Relaxed structures from a DFT study of N on O's site next to a vacancy of Al in Al2O3 (C2/m)

They can include metastable forms and reference structures, such as a clean host or a free molecule. Learned potentials proposed many of the starting structures, and made any amorphous part.

A periodic cell (Al75NO113, charge +1, net moment 1 μB), relaxed in HSE06:
189
Lattice="1.3653 11.6324 -5.4461 -10.4372 5.8162 -5.4461 3.1706 7.2702 10.8922" pbc="T T T"
Al -8.415 14.649 -9.289
N -7.851 16.987 -8.609
O -8.03 11.611 -7.581
O -8.079 14.542 -7.539
O -8.101 17.355 -7.52
Al -5.174 15.974 -7.057
Al -5.177 13.07 -7.048
O -4.223 11.631 -6.769
O -4.248 14.528 -6.764
Al -8.335 13.028 -6.454
Al -8.339 10.141 -6.445
Al -2.397 14.539 -6.441
Al -8.397 15.825 -6.243
O -6.539 18.865 -5.852
O -6.486 10.185 -5.828
O -6.497 13.086 -5.811
O -6.526 15.989 -5.841
O -0.574 11.628 -5.67
O -8.466 8.724 -5.099
O -2.601 10.17 -5.074
O -8.484 11.619 -5.081
O -2.589 13.098 -5.08
O -2.576 15.996 -5.084
O -8.492 14.49 -5.002
Al -6.709 5.821 -4.511
Al -6.666 8.706 -4.483
Al -6.654 11.611 -4.468
Al -6.638 17.437 -4.468
Al -0.815 10.215 -4.398
Al -0.787 13.064 -4.409
Al -6.63 14.501 -4.431
Al -6.642 20.333 -4.412
O 1.043 10.262 -4.211
O 1.04 13.006 -4.248
O -4.829 8.717 -4.119
O -4.824 11.631 -4.119
O -4.811 14.542 -4.123
O -4.812 17.45 -4.136
Al -3.886 7.266 -3.839
Al -3.894 10.172 -3.838
Al -3.875 13.079 -3.842
Al -3.863 15.996 -3.846
O -6.953 4.377 -3.316
O -7.011 7.245 -3.328
O -1.069 8.74 -3.295
O -6.971 10.164 -3.335
O -6.965 13.067 -3.295
O -1.073 14.537 -3.307
O -6.964 15.992 -3.347
O -6.968 18.894 -3.327
O -6.929 21.848 -3.34
O -1.173 11.636 -3.237
O -3.483 4.366 -2.141
O -3.48 7.263 -2.129
O -3.518 10.172 -2.121
O -3.515 13.09 -2.128
O -3.502 16.006 -2.131
O -3.486 18.927 -2.13
Al -6.524 10.15 -1.662
Al -6.528 16.039 -1.661
Al -0.657 5.77 -1.6
Al -6.563 7.253 -1.635
Al -0.665 8.697 -1.598
Al -0.678 11.619 -1.583
Al -6.558 13.088 -1.597
Al -0.668 14.535 -1.614
Al -0.672 17.446 -1.609
Al -6.565 18.964 -1.608
Al -6.556 21.955 -1.596
O 0.259 4.3 -1.339
O -5.635 5.808 -1.309
O 0.262 7.242 -1.293
O -5.632 8.696 -1.321
O 0.276 10.168 -1.295
O -5.656 11.623 -1.289
O 0.284 13.071 -1.319
O -5.657 14.56 -1.308
O 0.276 15.992 -1.309
O -5.63 17.496 -1.341
O -5.65 20.432 -1.349
Al -3.782 5.807 -0.995
Al -3.786 8.709 -0.992
Al -3.789 11.631 -0.996
Al -3.79 14.549 -1.002
Al -3.792 17.474 -0.999
Al -3.812 20.389 -0.981
Al 2.047 13.204 -0.854
O -1.965 2.918 -0.38
O -1.95 5.807 -0.357
O -1.957 8.724 -0.356
O -7.862 10.118 -0.439
O -1.965 11.628 -0.35
O -1.96 14.54 -0.379
O -1.967 17.45 -0.372
O -7.83 13.087 -0.243
O 1.933 11.626 0.348
O -3.958 13.09 0.345
O -3.941 7.268 0.372
O -3.956 10.183 0.377
O 1.954 14.573 0.398
O -3.958 15.992 0.36
O -3.954 18.915 0.361
O -3.932 21.815 0.378
Al -7.953 11.449 0.803
Al -2.091 4.336 0.98
Al -2.112 7.247 1.001
Al -2.117 10.166 1.003
Al -2.123 13.088 0.998
Al -2.119 16.01 0.991
Al -2.12 18.916 0.998
O -0.252 4.3 1.346
O -6.183 8.723 1.3
O -0.256 10.153 1.336
O -6.227 11.643 1.333
O -0.263 13.095 1.298
O -6.222 14.545 1.323
O -0.267 16.019 1.308
O -6.178 17.475 1.298
O -0.265 18.914 1.316
O -6.162 20.417 1.33
O -0.272 7.228 1.357
Al 0.647 2.769 1.556
Al 0.668 5.763 1.617
Al -5.235 7.271 1.61
Al -5.247 10.18 1.612
Al 0.639 11.632 1.617
Al -5.256 13.095 1.569
Al 0.629 14.561 1.639
Al -5.25 16.018 1.596
Al 0.659 17.463 1.631
Al -5.249 18.945 1.604
Al 0.635 8.682 1.677
O -2.422 5.795 2.133
O -2.409 8.71 2.136
O -2.385 11.623 2.125
O -2.386 14.552 2.114
O -2.417 17.46 2.125
O -2.423 20.36 2.142
O -4.69 13.085 3.188
O 1.011 2.847 3.305
O 1.071 5.822 3.345
O -4.821 10.18 3.298
O 1.058 11.655 3.31
O 1.073 14.556 3.32
O -4.813 15.998 3.279
O 1.116 17.466 3.315
O 1.112 20.352 3.315
O 1.07 8.713 3.377
Al -2.04 8.721 3.848
Al -2.013 11.639 3.835
Al -2.002 14.552 3.825
Al -2.008 17.459 3.834
O -1.094 7.266 4.148
O -1.082 10.17 4.131
O -1.074 13.092 4.114
O -6.94 14.467 4.124
O -1.066 16.007 4.11
O -6.942 11.718 4.163
Al -5.101 14.517 4.348
Al 0.732 4.338 4.378
Al 0.733 10.228 4.429
Al -5.105 11.669 4.366
Al 0.721 7.269 4.5
Al 0.753 13.117 4.463
Al 0.766 16.015 4.464
Al 0.837 18.91 4.463
O 2.586 10.236 5.008
O -3.327 8.724 5.086
O -3.298 11.617 5.07
O 2.581 13.108 5.085
O -3.291 14.563 5.059
O 2.572 16.009 5.085
O -5.305 13.108 5.558
O 0.596 11.632 5.815
O 0.591 14.546 5.819
O 0.65 5.861 5.875
O 0.653 8.688 5.889
Al 2.486 8.929 6.258
Al -3.492 10.18 6.435
Al 2.438 14.585 6.441
Al 2.421 11.703 6.46
O -1.639 10.179 6.763
O -1.663 13.094 6.752
Al -0.727 11.647 7.05
Al -0.71 8.737 7.08
O 2.145 10.171 7.545
O 2.121 13.117 7.583
Al 2.519 10.056 9.282
Al 3.147 7.298 10.789

A periodic cell (Al75NO113, net moment 2 μB), relaxed in HSE06:
189
Lattice="1.3653 11.6324 -5.4461 -10.4372 5.8162 -5.4461 3.1706 7.2702 10.8922" pbc="T T T"
Al -8.422 14.676 -9.304
N -6.941 17.451 -7.821
O -8.031 11.622 -7.58
O -8.051 14.568 -7.562
O -8.146 17.433 -7.459
Al -5.166 13.083 -7.053
Al -5.243 16.003 -7.093
O -4.213 11.637 -6.773
O -4.27 14.557 -6.766
Al -8.33 13.056 -6.461
Al -8.338 10.149 -6.442
Al -2.416 14.547 -6.444
Al -8.403 15.878 -6.304
O -6.475 10.195 -5.84
O -6.493 13.086 -5.818
O -6.53 15.962 -5.789
O -6.535 18.914 -5.775
O -0.566 11.64 -5.669
O -8.45 8.73 -5.09
O -2.578 10.179 -5.089
O -8.48 11.624 -5.083
O -2.592 13.11 -5.083
O -2.581 16.003 -5.085
O -8.5 14.504 -5.035
Al -6.682 5.816 -4.508
Al -6.615 8.743 -4.516
Al -6.643 11.631 -4.473
Al -0.776 10.212 -4.405
Al -0.784 13.066 -4.412
Al -6.636 14.526 -4.447
Al -6.656 17.443 -4.439
Al -6.642 20.318 -4.413
O -4.776 8.753 -4.165
O 1.038 10.249 -4.219
O 1.031 13.019 -4.223
O -4.808 11.643 -4.123
O -4.813 14.545 -4.112
O -4.822 17.453 -4.121
Al -3.893 7.275 -3.847
Al -3.856 10.195 -3.842
Al -3.869 13.092 -3.839
Al -3.87 16.001 -3.849
O -6.827 4.303 -3.389
O -6.831 7.328 -3.4
O -1.083 8.736 -3.3
O -6.946 10.186 -3.348
O -6.964 13.082 -3.303
O -1.087 14.543 -3.308
O -6.971 15.991 -3.322
O -6.975 18.9 -3.295
O -6.92 21.849 -3.338
O -1.191 11.637 -3.243
O -3.487 4.364 -2.146
O -3.489 7.26 -2.136
O -3.527 10.169 -2.116
O -3.519 13.092 -2.12
O -3.507 16.007 -2.13
O -3.486 18.925 -2.131
Al -6.63 7.222 -1.657
Al -6.517 10.137 -1.67
Al -0.655 5.771 -1.598
Al -0.677 8.699 -1.604
Al -0.674 11.623 -1.597
Al -6.553 13.085 -1.604
Al -0.677 14.541 -1.617
Al -6.523 16.039 -1.648
Al -0.665 17.445 -1.614
Al -6.56 18.968 -1.59
Al -6.542 21.964 -1.591
O 0.26 4.3 -1.333
O -5.648 5.805 -1.314
O 0.263 7.248 -1.302
O -5.655 8.67 -1.318
O 0.25 10.164 -1.284
O -5.656 11.618 -1.291
O 0.254 13.086 -1.296
O -5.656 14.556 -1.297
O 0.279 15.992 -1.313
O -5.627 17.497 -1.326
O -5.642 20.434 -1.339
Al -3.806 5.805 -1.005
Al -3.812 8.697 -0.998
Al -3.793 11.627 -0.993
Al -3.794 14.55 -0.997
Al -3.791 17.475 -0.999
Al -3.809 20.39 -0.982
Al 2.033 13.163 -0.859
O -1.97 2.924 -0.382
O -1.954 5.809 -0.361
O -1.97 8.716 -0.36
O -7.857 10.123 -0.443
O -1.969 11.627 -0.357
O -1.969 14.546 -0.38
O -1.962 17.446 -0.377
O -7.821 13.082 -0.247
O -3.948 7.263 0.37
O -3.963 10.18 0.376
O 1.927 11.629 0.404
O -3.962 13.088 0.356
O 1.944 14.573 0.393
O -3.96 15.994 0.364
O -3.949 18.911 0.363
O -3.919 21.804 0.374
Al -7.944 11.442 0.8
Al -2.092 4.334 0.974
Al -2.115 7.244 0.991
Al -2.121 10.159 0.992
Al -2.125 13.082 0.99
Al -2.118 16.004 0.987
Al -2.111 18.905 0.995
O -0.248 4.296 1.349
O -6.181 8.73 1.317
O -0.268 10.147 1.346
O -6.221 11.647 1.339
O -0.275 13.09 1.31
O -6.215 14.541 1.335
O -0.267 16.01 1.304
O -6.175 17.478 1.306
O -0.254 18.897 1.308
O -6.16 20.422 1.332
O -0.27 7.227 1.353
Al 0.658 2.763 1.566
Al 0.672 5.761 1.613
Al -5.243 7.273 1.608
Al -5.246 10.182 1.619
Al 0.626 11.626 1.634
Al -5.25 13.094 1.596
Al 0.632 14.55 1.634
Al -5.248 16.02 1.608
Al 0.67 17.448 1.627
Al -5.246 18.953 1.605
Al 0.645 8.683 1.66
O -2.419 5.795 2.13
O -2.415 8.704 2.13
O -2.394 11.618 2.115
O -2.393 14.548 2.104
O -2.412 17.453 2.121
O -2.399 20.341 2.132
O -4.706 13.087 3.225
O 1.031 2.839 3.312
O 1.074 5.814 3.342
O -4.816 10.179 3.302
O 1.059 11.651 3.322
O 1.073 14.549 3.315
O -4.822 16 3.29
O 1.127 17.466 3.308
O 1.109 20.352 3.317
O 1.074 8.709 3.369
Al -2.03 8.719 3.836
Al -2.007 11.637 3.819
Al -1.994 14.55 3.81
Al -1.992 17.464 3.827
O -1.085 7.264 4.143
O -1.074 10.167 4.114
O -1.066 13.089 4.096
O -1.055 16.006 4.088
O -6.924 11.723 4.177
O -6.926 14.459 4.175
Al 0.739 4.321 4.381
Al 0.739 10.223 4.432
Al -5.099 11.662 4.398
Al -5.098 14.517 4.388
Al 0.733 7.262 4.493
Al 0.756 13.116 4.468
Al 0.776 16.012 4.46
Al 0.854 18.908 4.467
O 2.592 10.23 5.018
O -3.289 11.612 5.038
O -3.285 14.565 5.024
O -3.315 8.711 5.074
O 2.583 13.103 5.094
O 2.572 15.994 5.069
Al -7.259 13.09 5.435
O -5.299 13.09 5.653
O 0.605 11.62 5.82
O 0.596 14.541 5.813
O 0.658 5.857 5.872
O 0.669 8.672 5.888
Al 2.497 8.921 6.262
Al -3.457 10.149 6.406
Al 2.439 14.586 6.44
Al 2.422 11.697 6.471
O -1.599 10.145 6.724
O -1.631 13.088 6.715
Al -0.732 11.632 7.046
Al -0.69 8.714 7.078
O 2.158 10.156 7.558
O 2.122 13.115 7.587
Al 2.531 10.041 9.302

A periodic cell (Al75NO113, charge -2, net moment 2 μB), relaxed in HSE06:
189
Lattice="1.3653 11.6324 -5.4461 -10.4372 5.8162 -5.4461 3.1706 7.2702 10.8922" pbc="T T T"
Al -9.062 17.436 -10.831
Al -8.429 14.62 -9.305
O -8.031 11.582 -7.584
O -8.03 14.481 -7.59
N -8.007 17.438 -7.472
Al -5.172 13.066 -7.052
Al -5.188 15.982 -7.044
O -4.225 11.626 -6.764
O -4.256 14.531 -6.767
Al -8.331 10.12 -6.455
Al -8.322 13.023 -6.465
Al -2.408 14.535 -6.448
Al -8.328 15.862 -6.415
O -6.486 10.171 -5.815
O -6.492 13.067 -5.825
O -6.496 15.976 -5.811
O -6.493 18.921 -5.801
O -0.561 11.622 -5.659
O -8.464 8.702 -5.079
O -2.593 10.16 -5.066
O -8.483 11.609 -5.09
O -2.589 13.093 -5.092
O -8.477 14.506 -5.073
O -2.584 15.997 -5.078
Al -6.651 11.626 -4.451
Al -6.732 5.814 -4.423
Al -6.65 8.725 -4.441
Al -0.796 10.183 -4.403
Al -0.798 13.05 -4.402
Al -6.642 14.535 -4.432
Al -6.658 17.47 -4.445
Al -6.641 20.405 -4.42
O 1.04 10.198 -4.246
O 1.037 13.031 -4.247
O -4.816 8.728 -4.109
O -4.818 11.632 -4.141
O -4.813 14.564 -4.144
O -4.812 17.48 -4.123
Al -3.89 13.094 -3.87
Al -3.889 7.267 -3.83
Al -3.88 10.187 -3.82
Al -3.875 16.017 -3.825
O -6.976 4.355 -3.294
O -6.98 7.273 -3.296
O -1.067 8.698 -3.306
O -6.959 10.18 -3.311
O -6.933 13.087 -3.308
O -1.065 14.536 -3.318
O -6.961 16.009 -3.318
O -6.954 18.934 -3.314
O -1.142 11.613 -3.242
O -3.462 13.105 -2.197
O -3.502 4.374 -2.131
O -3.495 7.273 -2.12
O -3.498 10.187 -2.115
O -3.494 16.011 -2.122
O -3.499 18.929 -2.124
Al -0.652 5.732 -1.615
Al -6.563 7.277 -1.598
Al -0.663 8.675 -1.608
Al -6.559 10.192 -1.603
Al -0.63 11.604 -1.589
Al -6.526 13.102 -1.58
Al -0.663 14.54 -1.616
Al -6.56 16.029 -1.606
Al -0.672 17.446 -1.62
Al -6.555 18.981 -1.606
Al -6.578 21.974 -1.618
O 0.26 4.253 -1.339
O -5.642 5.816 -1.305
O 0.267 7.211 -1.32
O -5.637 8.729 -1.309
O 0.295 10.127 -1.33
O -5.626 11.631 -1.306
O 0.285 13.084 -1.333
O -5.632 14.58 -1.313
O 0.272 15.999 -1.337
O -5.644 17.5 -1.324
O -5.647 20.464 -1.336
Al -3.793 5.817 -0.987
Al -3.795 8.748 -0.983
Al -3.769 11.697 -0.969
Al 2.101 13.194 -0.952
Al -3.78 14.499 -0.963
Al -3.802 17.454 -0.985
Al -3.805 20.392 -0.995
O -7.897 13.095 -0.459
O -1.972 2.901 -0.39
O -1.954 5.796 -0.376
O -1.956 8.699 -0.37
O -7.881 10.179 -0.382
O -1.908 11.569 -0.363
O -1.918 14.61 -0.376
O -1.961 17.473 -0.373
O -3.836 13.092 0.226
O -3.951 7.27 0.374
O -3.94 10.18 0.377
O 1.954 11.638 0.37
O 1.942 14.556 0.371
O -3.945 16.003 0.371
O -3.955 18.912 0.365
O -3.929 21.819 0.371
Al -2.099 4.33 0.972
Al -2.116 7.258 0.987
Al -2.115 10.186 0.983
Al -8.062 11.64 0.951
Al -2.208 13.089 1.006
Al -2.112 15.995 0.985
Al -2.112 18.904 0.99
O -0.263 4.297 1.304
O -0.272 7.239 1.303
O -6.166 8.801 1.334
O -0.265 10.163 1.304
O -0.297 13.091 1.306
O -0.265 16.016 1.322
O -6.165 17.391 1.323
O -0.262 18.91 1.315
O -6.16 20.367 1.319
O -6.297 11.656 1.417
O -6.297 14.526 1.414
Al 0.647 2.782 1.586
Al 0.646 5.764 1.584
Al -5.256 7.326 1.614
Al 0.644 8.702 1.599
Al -5.232 10.313 1.615
Al 0.632 11.639 1.599
Al 0.63 14.543 1.614
Al -5.238 15.877 1.609
Al 0.677 17.459 1.616
Al -5.26 18.877 1.599
O -2.414 5.799 2.115
O -2.408 8.714 2.12
O -2.399 11.617 2.138
O -2.395 14.561 2.136
O 3.399 16.017 2.135
O -2.406 17.458 2.13
O -2.414 20.349 2.137
Al -6.495 13.092 2.555
O 1.038 2.929 3.3
O 1.039 5.815 3.284
O 1.036 8.738 3.294
O -4.797 10.196 3.321
O 1.042 11.64 3.305
O -4.854 13.08 3.311
O 1.035 14.534 3.318
O -4.8 15.964 3.314
O 1.071 17.448 3.321
O 1.071 20.356 3.312
Al -2.039 8.727 3.831
Al -2.022 11.637 3.836
Al -2.011 14.544 3.836
Al -2.006 17.454 3.839
O -1.103 7.271 4.106
O -1.101 10.177 4.126
O -6.923 11.776 4.11
O -1.09 13.086 4.136
O -6.922 14.388 4.107
O -1.083 15.997 4.137
Al 0.735 4.387 4.421
Al 0.743 7.276 4.411
Al 0.735 10.187 4.436
Al -5.056 11.649 4.449
Al -5.053 14.513 4.446
Al 0.856 18.901 4.448
Al 0.748 13.089 4.459
Al 0.756 15.998 4.457
O -3.322 8.727 5.085
O 2.558 10.196 5.061
O -3.289 11.63 5.106
O 2.583 13.098 5.077
O -3.286 14.539 5.101
O 2.562 15.991 5.068
O -5.339 13.082 5.736
O 0.566 5.825 5.775
O 0.565 8.736 5.777
O 0.581 11.644 5.808
O 0.587 14.53 5.825
Al 2.376 8.732 6.396
Al 2.44 14.54 6.429
Al -3.481 10.173 6.455
Al 2.429 11.607 6.455
O -1.639 10.179 6.777
O -1.669 13.09 6.784
Al -0.692 8.729 7.057
Al -0.717 11.644 7.053
O 2.176 7.277 7.478
O 2.038 10.171 7.576
O 2.133 13.07 7.569
Al 2.5 10.013 9.267

A periodic cell (Al75NO113, charge +1, net moment 1 μB), relaxed in DD-r2SCAN (33.2% exact exchange):
189
Lattice="1.3586 11.5454 -5.41 -10.3475 5.7727 -5.41 3.1359 7.2159 10.82" pbc="T T T"
Al -8.344 14.539 -9.233
N -7.762 16.931 -8.532
O -7.953 11.525 -7.531
O -8.001 14.443 -7.495
O -8.023 17.246 -7.445
Al -5.131 12.971 -7.001
Al -5.128 15.853 -7.009
O -4.181 11.543 -6.726
O -4.206 14.418 -6.721
Al -8.264 10.065 -6.402
Al -8.259 12.933 -6.412
Al -2.372 14.428 -6.397
Al -8.323 15.708 -6.202
O -6.427 10.108 -5.786
O -6.439 12.988 -5.772
O -6.468 15.871 -5.8
O -6.48 18.726 -5.808
O -0.563 11.541 -5.636
O -8.394 8.656 -5.067
O -8.411 11.531 -5.05
O -2.552 15.875 -5.052
O -2.575 10.092 -5.043
O -2.565 12.999 -5.049
O -8.419 14.38 -4.974
Al -6.651 5.775 -4.483
Al -6.61 8.64 -4.452
Al -0.798 10.135 -4.373
Al -6.597 11.523 -4.438
Al -0.777 12.966 -4.382
Al -6.574 14.391 -4.402
Al -6.582 17.306 -4.435
Al -6.585 20.18 -4.383
O 1.039 10.185 -4.186
O 1.038 12.906 -4.214
O -4.788 8.651 -4.088
O -4.782 11.543 -4.091
O -4.769 14.432 -4.095
O -4.77 17.318 -4.106
Al -3.85 7.211 -3.813
Al -3.854 10.095 -3.813
Al -3.837 12.98 -3.817
Al -3.825 15.875 -3.819
O -6.903 4.345 -3.292
O -6.959 7.187 -3.302
O -1.061 8.674 -3.273
O -6.917 10.087 -3.312
O -6.91 12.968 -3.274
O -1.065 14.426 -3.285
O -6.909 15.87 -3.323
O -6.913 18.753 -3.303
O -6.875 21.682 -3.318
O -1.163 11.547 -3.22
O -3.448 4.332 -2.126
O -3.446 7.207 -2.115
O -3.482 10.095 -2.108
O -3.48 12.992 -2.114
O -3.468 15.885 -2.117
O -3.451 18.784 -2.116
Al -0.652 5.726 -1.589
Al -6.509 7.199 -1.62
Al -0.66 8.633 -1.589
Al -6.474 10.074 -1.649
Al -0.675 11.533 -1.576
Al -6.509 12.99 -1.586
Al -0.665 14.427 -1.603
Al -6.479 15.919 -1.647
Al -0.669 17.315 -1.598
Al -6.514 18.822 -1.596
Al -6.507 21.79 -1.587
O 0.259 4.266 -1.332
O -5.587 5.763 -1.301
O 0.263 7.189 -1.287
O -5.583 8.631 -1.314
O 0.276 10.094 -1.289
O -5.609 11.536 -1.282
O 0.281 12.974 -1.309
O -5.61 14.449 -1.301
O 0.275 15.873 -1.301
O -5.583 17.364 -1.333
O -5.602 20.279 -1.341
Al -3.748 5.763 -0.987
Al -3.752 8.644 -0.986
Al -3.757 11.543 -0.989
Al -3.759 14.439 -0.994
Al -3.76 17.342 -0.991
Al -3.779 20.236 -0.974
Al 2.03 13.107 -0.843
O -1.946 2.893 -0.373
O -1.932 5.763 -0.352
O -1.939 8.658 -0.353
O -7.796 10.043 -0.431
O -1.944 14.43 -0.374
O -1.95 17.319 -0.367
O -1.947 11.54 -0.347
O -7.766 12.988 -0.238
O 1.915 11.539 0.35
O -3.928 12.99 0.342
O -3.91 7.212 0.367
O -3.924 10.105 0.371
O 1.935 14.465 0.396
O -3.928 15.872 0.355
O -3.924 18.772 0.357
O -3.904 21.652 0.371
Al -7.89 11.364 0.803
Al -2.075 4.302 0.974
Al -2.096 7.192 0.994
Al -2.1 10.088 0.995
Al -2.109 12.989 0.991
Al -2.105 15.888 0.984
Al -2.106 18.774 0.991
O -0.251 4.267 1.339
O -6.134 8.657 1.294
O -0.255 10.074 1.329
O -6.176 11.553 1.325
O -0.264 12.996 1.293
O -6.172 14.435 1.317
O -0.269 15.898 1.301
O -6.13 17.342 1.292
O -0.267 18.772 1.308
O -6.116 20.261 1.322
O -0.271 7.173 1.35
Al 0.645 2.747 1.55
Al 0.666 5.719 1.606
Al -5.19 7.215 1.6
Al -5.201 10.102 1.601
Al 0.633 11.544 1.609
Al -5.212 12.995 1.561
Al 0.624 14.451 1.629
Al -5.205 15.897 1.588
Al 0.653 17.331 1.619
Al -5.205 18.801 1.593
Al 0.633 8.615 1.666
O -2.408 5.75 2.119
O -2.396 8.644 2.122
O -2.371 11.534 2.111
O -2.374 14.442 2.101
O -2.404 17.328 2.112
O -2.411 20.207 2.129
O -4.65 12.986 3.169
O 1.004 2.826 3.287
O 1.065 5.778 3.323
O -4.778 10.102 3.276
O 1.05 11.566 3.29
O 1.064 14.445 3.299
O -4.772 15.877 3.259
O 1.107 17.333 3.29
O 1.103 20.199 3.291
O 1.064 8.647 3.354
Al -2.032 8.655 3.822
Al -2.004 11.549 3.809
Al -1.994 14.442 3.8
Al -1.998 17.327 3.809
O -1.088 7.211 4.119
O -1.076 10.091 4.102
O -6.888 11.628 4.128
O -1.07 12.992 4.086
O -6.887 14.358 4.098
O -1.061 15.885 4.081
Al -5.066 11.579 4.338
Al -5.063 14.406 4.322
Al 0.724 4.307 4.354
Al 0.725 10.15 4.403
Al 0.743 13.017 4.435
Al 0.756 15.894 4.435
Al 0.829 18.767 4.432
Al 0.713 7.214 4.47
O 2.561 10.157 4.98
O -3.274 11.528 5.04
O -3.268 14.452 5.03
O -3.304 8.658 5.055
O 2.555 13.008 5.054
O 2.546 15.886 5.052
O -5.268 13.005 5.52
O 0.637 5.815 5.833
O 0.639 8.623 5.847
O 0.584 11.544 5.776
O 0.579 14.435 5.779
Al 2.459 8.859 6.221
Al -3.472 10.104 6.393
Al 2.395 11.613 6.417
Al 2.409 14.474 6.398
O -1.635 10.103 6.721
O -1.658 12.995 6.711
Al -0.71 8.671 7.031
Al -0.724 11.559 7.004
O 2.116 10.094 7.496
O 2.092 13.018 7.534
Al 2.487 9.979 9.22
Al 3.113 7.237 10.717

A periodic cell (Al75NO113, net moment 2 μB), relaxed in DD-r2SCAN (33.2% exact exchange):
189
Lattice="1.3586 11.5454 -5.41 -10.3475 5.7727 -5.41 3.1359 7.2159 10.82" pbc="T T T"
Al -8.343 14.567 -9.237
N -6.944 17.323 -7.816
O -7.956 11.535 -7.526
O -7.979 14.46 -7.508
O -8.125 17.301 -7.399
Al -5.122 12.981 -7.002
Al -5.189 15.875 -7.04
O -4.172 11.548 -6.726
O -4.226 14.441 -6.717
Al -8.264 10.073 -6.395
Al -8.258 12.96 -6.414
Al -2.389 14.436 -6.396
Al -8.336 15.764 -6.262
O -6.417 10.119 -5.795
O -6.435 12.989 -5.775
O -6.474 15.85 -5.758
O -6.478 18.764 -5.745
O -0.556 11.552 -5.629
O -8.378 8.663 -5.053
O -2.554 10.103 -5.054
O -8.409 11.536 -5.048
O -2.568 13.01 -5.048
O -8.429 14.396 -5.001
O -2.558 15.882 -5.05
Al -6.623 5.772 -4.471
Al -6.558 8.676 -4.48
Al -0.768 10.134 -4.374
Al -6.587 11.544 -4.44
Al -0.776 12.968 -4.38
Al -6.582 14.417 -4.417
Al -6.602 17.312 -4.412
Al -6.588 20.166 -4.386
O 1.032 10.171 -4.186
O 1.026 12.922 -4.19
O -4.734 8.69 -4.132
O -4.767 11.556 -4.09
O -4.773 14.437 -4.082
O -4.782 17.321 -4.091
Al -3.855 7.221 -3.818
Al -3.817 10.12 -3.813
Al -3.833 12.995 -3.81
Al -3.834 15.881 -3.82
O -6.77 4.271 -3.357
O -6.772 7.273 -3.369
O -1.078 8.67 -3.275
O -6.892 10.109 -3.32
O -6.91 12.984 -3.278
O -1.082 14.435 -3.283
O -6.915 15.871 -3.3
O -6.918 18.759 -3.274
O -6.868 21.683 -3.313
O -1.182 11.549 -3.22
O -3.455 4.331 -2.128
O -3.458 7.206 -2.117
O -3.491 10.094 -2.098
O -3.487 12.996 -2.103
O -3.475 15.887 -2.113
O -3.453 18.783 -2.114
Al -6.469 10.064 -1.653
Al -0.653 5.725 -1.584
Al -6.568 7.175 -1.641
Al -0.679 8.63 -1.589
Al -0.672 11.536 -1.583
Al -6.505 12.989 -1.59
Al -0.68 14.435 -1.602
Al -6.475 15.92 -1.635
Al -0.663 17.316 -1.599
Al -6.51 18.828 -1.58
Al -6.493 21.8 -1.579
O 0.259 4.266 -1.322
O -5.604 5.761 -1.305
O 0.26 7.192 -1.291
O -5.605 8.611 -1.304
O 0.237 10.082 -1.266
O -5.611 11.533 -1.28
O 0.241 12.992 -1.277
O -5.611 14.449 -1.287
O 0.275 15.873 -1.302
O -5.582 17.367 -1.317
O -5.596 20.282 -1.329
Al -3.774 5.761 -0.993
Al -3.778 8.634 -0.986
Al -3.762 11.542 -0.981
Al -3.766 14.442 -0.985
Al -3.761 17.344 -0.988
Al -3.777 20.237 -0.971
Al 2.01 13.059 -0.854
O -1.953 2.9 -0.372
O -1.938 5.764 -0.353
O -1.956 8.648 -0.35
O -7.793 10.046 -0.432
O -1.957 14.44 -0.37
O -1.947 17.316 -0.368
O -1.955 11.54 -0.348
O -7.758 12.984 -0.239
O -3.92 7.206 0.369
O -3.933 10.103 0.375
O 1.907 11.541 0.409
O -3.934 12.99 0.358
O 1.926 14.461 0.391
O -3.932 15.876 0.363
O -3.92 18.77 0.362
O -3.889 21.642 0.373
Al -7.883 11.358 0.803
Al -2.078 4.302 0.971
Al -2.101 7.19 0.988
Al -2.107 10.083 0.99
Al -2.113 12.984 0.987
Al -2.106 15.883 0.984
Al -2.098 18.763 0.991
O -0.249 4.263 1.345
O -6.135 8.664 1.311
O -0.271 10.07 1.346
O -6.172 11.558 1.336
O -0.279 12.991 1.311
O -6.166 14.433 1.332
O -0.269 15.888 1.301
O -6.128 17.347 1.303
O -0.256 18.754 1.304
O -6.113 20.27 1.328
O -0.271 7.173 1.35
Al 0.654 2.741 1.562
Al 0.667 5.717 1.607
Al -5.201 7.218 1.601
Al -5.202 10.104 1.613
Al 0.619 11.538 1.63
Al -5.208 12.995 1.594
Al 0.628 14.44 1.626
Al -5.205 15.9 1.603
Al 0.662 17.315 1.618
Al -5.203 18.812 1.599
Al 0.641 8.618 1.652
O -2.406 5.751 2.12
O -2.405 8.638 2.121
O -2.383 11.531 2.106
O -2.384 14.439 2.096
O -2.4 17.322 2.111
O -2.387 20.189 2.123
O -4.668 12.988 3.212
O 1.02 2.816 3.294
O 1.066 5.77 3.324
O 1.068 8.643 3.349
O -4.776 10.102 3.284
O 1.052 11.562 3.305
O 1.067 14.439 3.296
O -4.781 15.88 3.273
O 1.117 17.333 3.287
O 1.102 20.199 3.297
Al -2.021 8.653 3.815
Al -1.997 11.549 3.798
Al -1.985 14.44 3.789
Al -1.983 17.332 3.806
O -1.08 7.21 4.117
O -1.068 10.09 4.09
O -1.061 12.99 4.07
O -1.05 15.885 4.063
O -6.872 11.634 4.152
O -6.873 14.351 4.151
Al 0.728 4.288 4.358
Al 0.73 10.144 4.408
Al -5.06 11.573 4.376
Al 0.747 13.017 4.442
Al -5.059 14.409 4.367
Al 0.766 15.891 4.434
Al 0.845 18.765 4.44
Al 0.723 7.207 4.466
O -3.293 8.645 5.047
O 2.567 10.152 4.992
O -3.266 11.524 5.012
O -3.261 14.455 4.999
O 2.547 15.875 5.042
O 2.559 13.005 5.065
Al -7.205 12.992 5.403
O -5.261 12.992 5.622
O 0.643 5.811 5.834
O 0.656 8.607 5.849
O 0.593 11.533 5.784
O 0.584 14.432 5.775
Al 2.469 8.851 6.228
Al -3.435 10.075 6.369
Al 2.395 11.609 6.43
Al 2.412 14.476 6.4
O -1.593 10.068 6.684
O -1.623 12.991 6.675
Al -0.689 8.648 7.034
Al -0.729 11.544 7.003
O 2.128 10.081 7.512
O 2.094 13.016 7.54
Al 2.498 9.964 9.242
